Relaxed structures: R-3m CaCN2(01-12) on P3221 SiO2(10-10)

4 cells of CaCN2(01-12) on 3 of SiO2(10-10), with [01-1-1] along [0001]; the film is strained by +0.1% and −0.3% in the plane and +0.1% along its normal. The learned potential PET-MAD placed the film on the substrate, for up to three pairs of terminations. DFT then relaxed up to 6 Å on each side of the interface, with the rest of the substrate held and the rest of the film rigid, and the same atoms of each slab alone.

The interface (28 C, 28 Ca, 56 N, 90 O and 45 Si atoms), relaxed in r2SCAN+rVV10:
247
Lattice="0 5.3827 0 -14.622 0 0 0 0 56" pbc="T T F"
O -10.149 4.505 7.582
O -5.275 4.505 7.582
O -0.401 4.505 7.582
Si -9.779 3.753 8.833
Si -4.905 3.753 8.833
Si -0.031 3.753 8.833
O -10.487 2.419 9.375
O -5.613 2.419 9.375
O -0.739 2.419 9.375
O -13.547 4.196 9.929
O -8.673 4.196 9.929
O -3.799 4.196 9.929
O -12.494 1.178 10.519
O -7.62 1.178 10.519
O -2.746 1.178 10.519
Si -11.027 1.794 10.765
Si -6.153 1.794 10.765
Si -1.279 1.794 10.765
Si -13.462 5.38 11.041
Si -8.588 5.38 11.041
Si -3.714 5.38 11.041
O -10.067 0.599 11.271
O -5.193 0.599 11.271
O -0.319 0.599 11.271
O -11.06 2.972 11.867
O -6.186 2.972 11.867
O -1.312 2.972 11.867
O -12.926 4.76 12.424
O -8.052 4.76 12.424
O -3.178 4.76 12.424
Si -12.003 3.579 13.028
Si -7.129 3.579 13.028
Si -2.255 3.579 13.028
O -12.946 2.396 13.592
O -8.072 2.396 13.592
O -3.198 2.396 13.592
O -11.078 4.193 14.192
O -6.204 4.193 14.192
O -1.33 4.193 14.192
O -10.093 1.19 14.761
O -5.219 1.19 14.761
O -0.345 1.19 14.761
Si -13.49 1.794 14.987
Si -8.616 1.794 14.987
Si -3.742 1.794 14.987
Si -11.053 0 15.287
Si -6.179 0 15.287
Si -1.305 0 15.287
O -12.53 0.604 15.513
O -7.656 0.604 15.513
O -2.782 0.604 15.513
O -13.515 2.984 16.081
O -8.641 2.984 16.081
O -3.767 2.984 16.081
O -10.51 4.779 16.679
O -5.636 4.779 16.679
O -0.762 4.779 16.679
Si -14.449 3.588 17.247
Si -9.575 3.588 17.247
Si -4.701 3.588 17.247
O -10.51 2.398 17.816
O -5.636 2.398 17.816
O -0.762 2.398 17.816
O -13.515 4.193 18.413
O -8.641 4.193 18.413
O -3.767 4.193 18.413
O -12.53 1.19 18.982
O -7.656 1.19 18.982
O -2.782 1.19 18.982
Si -11.053 1.794 19.208
Si -6.179 1.794 19.208
Si -1.305 1.794 19.208
Si -13.49 0 19.508
Si -8.616 0 19.508
Si -3.742 0 19.508
O -10.093 0.604 19.734
O -5.219 0.604 19.734
O -0.345 0.604 19.734
O -11.078 2.984 20.302
O -6.204 2.984 20.302
O -1.33 2.984 20.302
O -12.947 4.779 20.9
O -8.073 4.779 20.9
O -3.199 4.779 20.9
Si -12.012 3.588 21.468
Si -7.138 3.588 21.468
Si -2.264 3.588 21.468
O -12.947 2.398 22.037
O -8.073 2.398 22.037
O -3.199 2.398 22.037
O -11.078 4.193 22.634
O -6.204 4.193 22.634
O -1.33 4.193 22.634
O -10.093 1.19 23.203
O -5.219 1.19 23.203
O -0.345 1.19 23.203
Si -13.49 1.794 23.429
Si -8.616 1.794 23.429
Si -3.742 1.794 23.429
Si -6.176 0.008 23.715
Si -1.308 0.012 23.713
Si -11.048 5.379 23.735
O -7.659 0.59 23.927
O -2.794 0.587 23.929
O -12.526 0.601 23.951
O -8.69 2.918 24.609
O -3.778 2.942 24.577
O -13.549 2.952 24.554
O -10.508 4.735 25.121
O -5.557 4.803 25.079
O -0.711 4.822 25.089
Si -0.016 3.477 25.625
Si -9.767 3.427 25.714
Si -4.845 3.489 25.657
O -1.148 2.356 25.893
O -5.905 2.326 25.992
O -10.782 2.208 26.064
O -7.235 0.387 26.943
O -13.877 3.822 27.016
O -2.393 0.349 27.148
O -9.035 3.869 27.126
O -4.193 3.867 27.1
Si -1.357 1.6 27.322
Si -6.236 1.584 27.394
O -12.037 0.251 27.507
Si -11.05 1.541 27.541
O -14.515 0.966 27.636
Si -8.434 5.202 27.834
Si -13.518 5.126 27.875
Si -3.689 5.171 27.889
O -4.844 0.928 28.012
O -9.572 0.953 28.012
O -1.847 2.548 28.472
O -6.815 2.466 28.579
O -11.411 2.639 28.602
N -7.854 4.854 29.419
N -13.796 4.743 29.597
N -3.423 4.728 29.589
Ca -9.129 2.721 29.697
Ca -5.287 2.708 30.208
C -7.327 0.236 30.251
C -14.038 0.39 30.287
C -3.347 0.372 30.321
Ca -1.427 3.131 30.416
Ca -12.256 2.957 30.579
N -10.474 4.375 30.696
C -10.51 0.18 30.906
N -14.288 1.364 30.939
N -3.265 1.36 30.989
N -6.791 0.949 31.054
N -10.531 1.398 31.118
N -5.118 3.312 32.625
N -1.479 3.339 32.841
N -12.529 3.301 32.991
N -8.613 3.262 33.072
C -5.086 4.389 33.228
Ca -14.245 1.742 33.439
Ca -6.953 1.661 33.374
Ca -10.509 1.813 33.419
Ca -3.323 1.776 33.409
C -12.48 4.446 33.432
C -1.481 4.459 33.353
C -8.686 4.405 33.483
N -5.042 0.074 33.836
N -12.436 0.206 33.877
N -8.763 0.179 33.913
N -1.482 0.194 33.855
N -14.239 2.018 35.826
N -10.584 2.018 35.826
N -6.928 2.018 35.826
N -3.273 2.018 35.826
Ca -12.412 0.457 36.312
Ca -8.756 0.457 36.312
Ca -5.101 0.457 36.312
Ca -1.445 0.457 36.312
C -14.239 3.148 36.312
C -10.584 3.148 36.312
C -6.928 3.148 36.312
C -3.273 3.148 36.312
N -14.239 4.278 36.798
N -10.584 4.278 36.798
N -6.928 4.278 36.798
N -3.273 4.278 36.798
N -12.412 0.767 38.749
N -8.756 0.767 38.749
N -5.101 0.767 38.749
N -1.445 0.767 38.749
C -12.412 1.897 39.235
C -8.756 1.897 39.235
C -5.101 1.897 39.235
C -1.445 1.897 39.235
Ca -14.239 4.589 39.235
Ca -10.584 4.589 39.235
Ca -6.928 4.589 39.235
Ca -3.273 4.589 39.235
N -12.412 3.027 39.721
N -8.756 3.027 39.721
N -5.101 3.027 39.721
N -1.445 3.027 39.721
N -14.239 4.899 41.672
N -10.584 4.899 41.672
N -6.928 4.899 41.672
N -3.273 4.899 41.672
C -14.239 0.646 42.158
C -10.584 0.646 42.158
C -6.928 0.646 42.158
C -3.273 0.646 42.158
Ca -12.412 3.338 42.158
Ca -8.756 3.338 42.158
Ca -5.101 3.338 42.158
Ca -1.445 3.338 42.158
N -14.239 1.777 42.644
N -10.584 1.777 42.644
N -6.928 1.777 42.644
N -3.273 1.777 42.644
N -12.411 3.654 44.6
N -8.756 3.654 44.6
N -5.1 3.654 44.6
N -1.445 3.654 44.6
Ca -14.238 2.101 45.104
Ca -10.582 2.101 45.104
Ca -6.927 2.101 45.104
Ca -3.272 2.101 45.104
C -12.412 4.788 45.063
C -8.756 4.788 45.063
C -5.101 4.788 45.063
C -1.445 4.788 45.063
N -12.412 0.54 45.525
N -8.757 0.54 45.525
N -5.101 0.54 45.525
N -1.446 0.54 45.525
N -14.237 2.301 47.612
N -10.581 2.301 47.612
N -6.926 2.301 47.612
N -3.27 2.301 47.612
Ca -12.409 0.723 47.925
Ca -8.753 0.723 47.925
Ca -5.098 0.723 47.925
Ca -1.442 0.723 47.925
C -14.237 3.477 48.004
C -10.582 3.477 48.004
C -6.926 3.477 48.004
C -3.271 3.477 48.004
N -14.238 4.636 48.369
N -10.582 4.636 48.369
N -6.927 4.636 48.369
N -3.272 4.636 48.369

The strained slab of R-3m CaCN2(01-12) alone (28 C, 28 Ca and 56 N atoms), relaxed in r2SCAN+rVV10:
112
Lattice="0 5.3827 0 -14.622 0 0 0 0 32" pbc="T T F"
N -14.24 4.548 6.926
N -10.585 4.548 6.927
N -6.929 4.548 6.927
N -3.273 4.548 6.927
C -14.24 0.329 7.285
C -10.584 0.329 7.285
C -6.929 0.33 7.285
C -3.273 0.33 7.285
Ca -12.412 3.085 7.337
Ca -8.757 3.086 7.337
Ca -5.101 3.086 7.337
Ca -1.445 3.086 7.337
N -14.24 1.511 7.657
N -10.584 1.511 7.657
N -6.928 1.511 7.657
N -3.273 1.511 7.657
N -12.411 3.258 9.732
N -8.756 3.258 9.732
N -5.1 3.258 9.732
N -1.445 3.258 9.732
Ca -14.239 1.7 10.146
Ca -10.583 1.7 10.146
Ca -6.928 1.7 10.146
Ca -3.272 1.7 10.146
C -12.411 4.397 10.19
C -8.756 4.397 10.19
C -5.1 4.397 10.19
C -1.445 4.397 10.19
N -12.411 0.153 10.644
N -8.756 0.153 10.644
N -5.1 0.153 10.644
N -1.445 0.153 10.644
N -14.237 2.03 12.594
N -10.582 2.03 12.594
N -6.926 2.03 12.594
N -3.271 2.03 12.594
Ca -12.409 0.468 13.08
Ca -8.754 0.468 13.08
Ca -5.098 0.468 13.08
Ca -1.443 0.468 13.08
C -14.237 3.16 13.08
C -10.582 3.16 13.08
C -6.926 3.16 13.08
C -3.271 3.16 13.08
N -14.237 4.29 13.566
N -10.582 4.29 13.566
N -6.926 4.29 13.566
N -3.271 4.29 13.566
N -12.409 0.779 15.517
N -8.754 0.779 15.517
N -5.098 0.779 15.517
N -1.443 0.779 15.517
C -12.409 1.909 16.003
C -8.754 1.909 16.003
C -5.098 1.909 16.003
C -1.443 1.909 16.003
Ca -14.237 4.6 16.003
Ca -10.582 4.6 16.003
Ca -6.926 4.6 16.003
Ca -3.271 4.6 16.003
N -12.409 3.039 16.488
N -8.754 3.039 16.488
N -5.098 3.039 16.488
N -1.443 3.039 16.488
N -14.237 4.911 18.439
N -10.582 4.911 18.439
N -6.926 4.911 18.439
N -3.271 4.911 18.439
C -14.237 0.658 18.925
C -10.582 0.658 18.925
C -6.926 0.658 18.925
C -3.271 0.658 18.925
Ca -12.409 3.349 18.925
Ca -8.754 3.349 18.925
Ca -5.098 3.349 18.925
Ca -1.443 3.349 18.925
N -14.237 1.788 19.411
N -10.582 1.788 19.411
N -6.926 1.788 19.411
N -3.271 1.788 19.411
N -12.409 3.666 21.368
N -8.754 3.666 21.368
N -5.098 3.666 21.368
N -1.443 3.666 21.368
C -12.409 4.8 21.831
C -8.754 4.8 21.831
C -5.098 4.8 21.831
C -1.443 4.8 21.831
Ca -14.236 2.113 21.872
Ca -10.58 2.113 21.872
Ca -6.925 2.113 21.872
Ca -3.269 2.113 21.872
N -12.41 0.552 22.292
N -8.754 0.552 22.292
N -5.099 0.552 22.292
N -1.443 0.552 22.292
N -14.234 2.313 24.379
N -10.579 2.313 24.379
N -6.923 2.313 24.379
N -3.268 2.313 24.379
Ca -12.406 0.735 24.693
Ca -8.751 0.735 24.693
Ca -5.095 0.735 24.693
Ca -1.44 0.735 24.693
C -14.235 3.488 24.771
C -10.579 3.488 24.771
C -6.924 3.488 24.771
C -3.268 3.488 24.771
N -14.236 4.648 25.137
N -10.58 4.648 25.137
N -6.925 4.648 25.137
N -3.269 4.648 25.137

The interface (28 C, 28 Ca, 56 N, 90 O and 45 Si atoms), relaxed in r2SCAN+rVV10:
247
Lattice="0 5.3827 0 -14.622 0 0 0 0 53.76" pbc="T T F"
O -13.638 3.945 6.913
O -8.764 3.945 6.913
O -3.89 3.945 6.913
O -11.87 0.761 7.151
O -6.996 0.761 7.151
O -2.122 0.761 7.151
Si -13.154 5.165 7.702
Si -8.28 5.165 7.702
Si -3.406 5.165 7.702
Si -10.784 1.584 7.92
Si -5.91 1.584 7.92
Si -1.036 1.584 7.92
O -14.216 1.032 8.008
O -9.342 1.032 8.008
O -4.468 1.032 8.008
O -11.064 2.802 8.864
O -6.19 2.802 8.864
O -1.316 2.802 8.864
O -12.652 4.863 9.266
O -7.778 4.863 9.266
O -2.904 4.863 9.266
Si -11.986 3.586 9.962
Si -7.112 3.586 9.962
Si -2.238 3.586 9.962
O -12.996 2.469 10.537
O -8.122 2.469 10.537
O -3.248 2.469 10.537
O -11.05 4.16 11.148
O -6.176 4.16 11.148
O -1.302 4.16 11.148
O -10.09 1.18 11.671
O -5.216 1.18 11.671
O -0.342 1.18 11.671
Si -13.493 1.802 11.916
Si -8.619 1.802 11.916
Si -3.745 1.802 11.916
Si -11.053 0 12.217
Si -6.179 0 12.217
Si -1.305 0 12.217
O -12.53 0.604 12.443
O -7.656 0.604 12.443
O -2.782 0.604 12.443
O -13.515 2.984 13.011
O -8.641 2.984 13.011
O -3.767 2.984 13.011
O -10.51 4.779 13.609
O -5.636 4.779 13.609
O -0.762 4.779 13.609
Si -14.449 3.588 14.177
Si -9.575 3.588 14.177
Si -4.701 3.588 14.177
O -10.51 2.398 14.746
O -5.636 2.398 14.746
O -0.762 2.398 14.746
O -13.515 4.193 15.344
O -8.641 4.193 15.344
O -3.767 4.193 15.344
O -12.53 1.19 15.912
O -7.656 1.19 15.912
O -2.782 1.19 15.912
Si -11.053 1.794 16.138
Si -6.179 1.794 16.138
Si -1.305 1.794 16.138
Si -13.49 0 16.438
Si -8.616 0 16.438
Si -3.742 0 16.438
O -10.093 0.604 16.664
O -5.219 0.604 16.664
O -0.345 0.604 16.664
O -11.078 2.984 17.232
O -6.204 2.984 17.232
O -1.33 2.984 17.232
O -12.947 4.779 17.83
O -8.073 4.779 17.83
O -3.199 4.779 17.83
Si -12.012 3.588 18.398
Si -7.138 3.588 18.398
Si -2.264 3.588 18.398
O -12.947 2.398 18.967
O -8.073 2.398 18.967
O -3.199 2.398 18.967
O -11.078 4.193 19.565
O -6.204 4.193 19.565
O -1.33 4.193 19.565
O -10.093 1.19 20.133
O -5.219 1.19 20.133
O -0.345 1.19 20.133
Si -13.49 1.794 20.359
Si -8.616 1.794 20.359
Si -3.742 1.794 20.359
Si -11.053 0 20.659
Si -6.179 0 20.659
Si -1.305 0 20.659
O -12.53 0.604 20.885
O -7.656 0.604 20.885
O -2.782 0.604 20.885
O -13.515 2.984 21.453
O -8.641 2.984 21.453
O -3.767 2.984 21.453
O -10.518 4.747 22.049
O -5.658 4.763 22.053
O -0.753 4.805 22.053
Si -14.496 3.564 22.581
Si -4.739 3.55 22.593
Si -9.563 3.587 22.664
O -5.646 2.283 23.026
O -0.866 2.368 23.016
O -10.479 2.428 23.359
O -13.594 4.081 23.811
O -3.837 4.127 23.802
O -8.669 4.247 23.838
O -2.853 1.131 24.226
O -7.654 1.219 24.332
O -12.435 0.968 24.369
Si -1.402 1.793 24.419
Si -6.167 1.819 24.482
Si -11.055 1.745 24.71
Si -13.59 5.332 24.837
Si -3.81 5.368 24.835
O -0.421 0.62 24.929
Si -8.539 0.026 24.968
O -5.256 0.629 25.099
O -10 0.664 25.322
O -6.053 3.172 25.362
O -1.447 3.04 25.456
O -11.396 2.867 25.854
O -13.326 4.655 26.299
O -7.891 4.746 26.311
O -3.263 4.783 26.266
Si -6.943 3.449 26.7
Si -2.476 3.392 26.661
Si -12.719 3.201 26.759
O -13.681 1.981 26.975
O -3.343 2.165 27.104
O -7.584 2.098 27.157
N -5.845 4.055 28.003
N -1.587 4.008 28.101
Ca -14.284 0.377 28.421
N -12.258 3.774 28.402
Ca -3.575 0.519 28.498
Ca -7.349 0.56 28.707
C -5.564 3.069 28.734
C -1.443 2.978 28.821
N -8.877 4.173 29.004
Ca -10.692 0.13 29.119
C -12.362 2.731 29.091
C -9.042 3.008 29.277
N -1.358 1.945 29.418
N -5.32 2.099 29.4
N -12.505 1.675 29.625
N -9.202 1.819 29.57
N -3.486 5.299 31.043
N -14.461 5.18 31.134
N -7.032 5.366 31.306
N -10.815 5.239 31.486
C -3.452 4.209 31.624
C -14.451 4.092 31.708
Ca -1.627 1.412 31.773
Ca -5.285 1.54 31.785
C -7.077 4.241 31.795
Ca -12.66 1.347 31.93
Ca -8.933 1.449 31.878
C -10.821 4.092 31.922
N -3.416 3.127 32.214
N -14.442 3.004 32.289
N -7.124 3.114 32.295
N -10.832 2.947 32.358
N -12.607 1.181 34.258
N -8.951 1.181 34.258
N -5.296 1.181 34.258
N -1.64 1.181 34.258
C -12.607 0.051 34.744
C -8.951 0.051 34.744
C -5.296 0.051 34.744
C -1.64 0.051 34.744
Ca -14.434 2.743 34.744
Ca -10.779 2.743 34.744
Ca -7.123 2.743 34.744
Ca -3.468 2.743 34.744
N -12.607 4.304 35.23
N -8.951 4.304 35.23
N -5.296 4.304 35.23
N -1.64 4.304 35.23
N -14.434 2.432 37.181
N -10.779 2.432 37.181
N -7.123 2.432 37.181
N -3.468 2.432 37.181
C -14.434 1.302 37.667
C -10.779 1.302 37.667
C -7.123 1.302 37.667
C -3.468 1.302 37.667
Ca -12.607 3.994 37.666
Ca -8.951 3.994 37.666
Ca -5.296 3.994 37.666
Ca -1.64 3.994 37.666
N -14.434 0.172 38.152
N -10.779 0.172 38.152
N -7.123 0.172 38.152
N -3.468 0.172 38.152
N -12.607 3.683 40.103
N -8.951 3.683 40.103
N -5.296 3.683 40.103
N -1.64 3.683 40.103
C -12.607 2.553 40.589
C -8.951 2.553 40.589
C -5.296 2.553 40.589
C -1.64 2.553 40.589
Ca -14.434 5.244 40.589
Ca -10.779 5.244 40.589
Ca -7.123 5.244 40.589
Ca -3.468 5.244 40.589
N -12.607 1.423 41.075
N -8.951 1.423 41.075
N -5.296 1.423 41.075
N -1.64 1.423 41.075
N -14.434 4.928 43.032
N -10.778 4.928 43.032
N -7.123 4.928 43.032
N -3.468 4.928 43.032
Ca -12.605 1.098 43.536
Ca -8.95 1.098 43.536
Ca -5.294 1.098 43.536
Ca -1.639 1.098 43.536
C -14.434 3.794 43.495
C -10.779 3.794 43.495
C -7.123 3.794 43.495
C -3.468 3.794 43.495
N -14.435 2.659 43.956
N -10.779 2.659 43.956
N -7.124 2.659 43.956
N -3.468 2.659 43.956
N -12.604 0.898 46.043
N -8.948 0.898 46.043
N -5.293 0.898 46.043
N -1.637 0.898 46.043
Ca -14.431 2.476 46.357
Ca -10.776 2.476 46.357
Ca -7.12 2.476 46.357
Ca -3.465 2.476 46.357
C -12.604 5.106 46.435
C -8.949 5.106 46.435
C -5.293 5.106 46.435
C -1.638 5.106 46.435
N -12.605 3.946 46.801
N -8.95 3.946 46.801
N -5.294 3.946 46.801
N -1.639 3.946 46.801
